Computed properties of CaAsPN4 (Cc)

This crystal was derived from CaP2N4 (Cc; itself a constructed crystal) by replacing 50% of the P by As in an ordered pattern.

Method
We optimised the atoms and lattice with plane-wave r2SCAN in our DFT code, keeping the symmetry. We then ran the hybrid HSE06 (our DFT code) on the result. For comparison we relaxed it with PBEsol (our DFT code).

Computing times, on virtual CPUs of a shared AMD EPYC server
Method | k-points | One run
r2SCAN (our DFT code) | 5×5×6 | 2.2 min on 1 CPU
PBEsol (our DFT code) | 5×5×6 | 66 s on 1 CPU
r2SCAN+D4 (our DFT code) | 5×5×6 | 74 s on 1 CPU
HSE06 (our DFT code) | 3×3×4 | 84 s on 1 CPU
DD-RSH-CAM (our DFT code) | 3×3×4 | 1.8 min on 1 CPU
One run is the wall time to compute the 14-atom cell from scratch, at fixed geometry with those k-points, plus any analysis of its bands, orbitals and charges, which differs between methods. One run of DD-RSH-CAM (our DFT code) leaves out the run for its permittivity.

The formation energy's elemental references include orthorhombic P.

Structure
data_CaAsPN4
_symmetry_space_group_name_H-M 'Cc'
_symmetry_Int_Tables_number 9
_cell_length_a 7.139
_cell_length_b 11.899
_cell_length_c 5.368
_cell_angle_alpha 90
_cell_angle_beta 129.14
_cell_angle_gamma 90
loop_
_atom_site_label
_atom_site_fract_x
_atom_site_fract_y
_atom_site_fract_z
N1 0.003 0.2152 0.4218
N2 0.3194 0.0035 0.4743
N3 0.2279 0.5533 0.0819
N4 0.0849 0.6559 0.4368
P1 0.4861 0.0228 0.3649
As1 0.1938 0.6836 0.2156
Ca1 0.4944 0.3792 0.4955

Properties
Property | Method and value
Band gap (eV) | r2SCAN gives 3.54, HSE06 gives 4.49, PBEsol gives 2.99
Formation energy (eV/atom) | r2SCAN gives −0.539, PBEsol gives −0.497
Volume per atom (Å³) | r2SCAN gives 12.63, PBEsol gives 12.56
Mean static permittivity | r2SCAN gives 12.0, PBEsol gives 12.7

In r2SCAN the gap is indirect; the valence edge is mainly N p. BEEF-vdW in the program VASP disagrees on the formation energy, giving −0.357 eV/atom.

Stability
At 0 K, r2SCAN finds no imaginary vibration at the zone centre. Its r2SCAN energy of mixing from CaP2N4 and CaAs2N4 in the Cc structure is +12 meV/atom.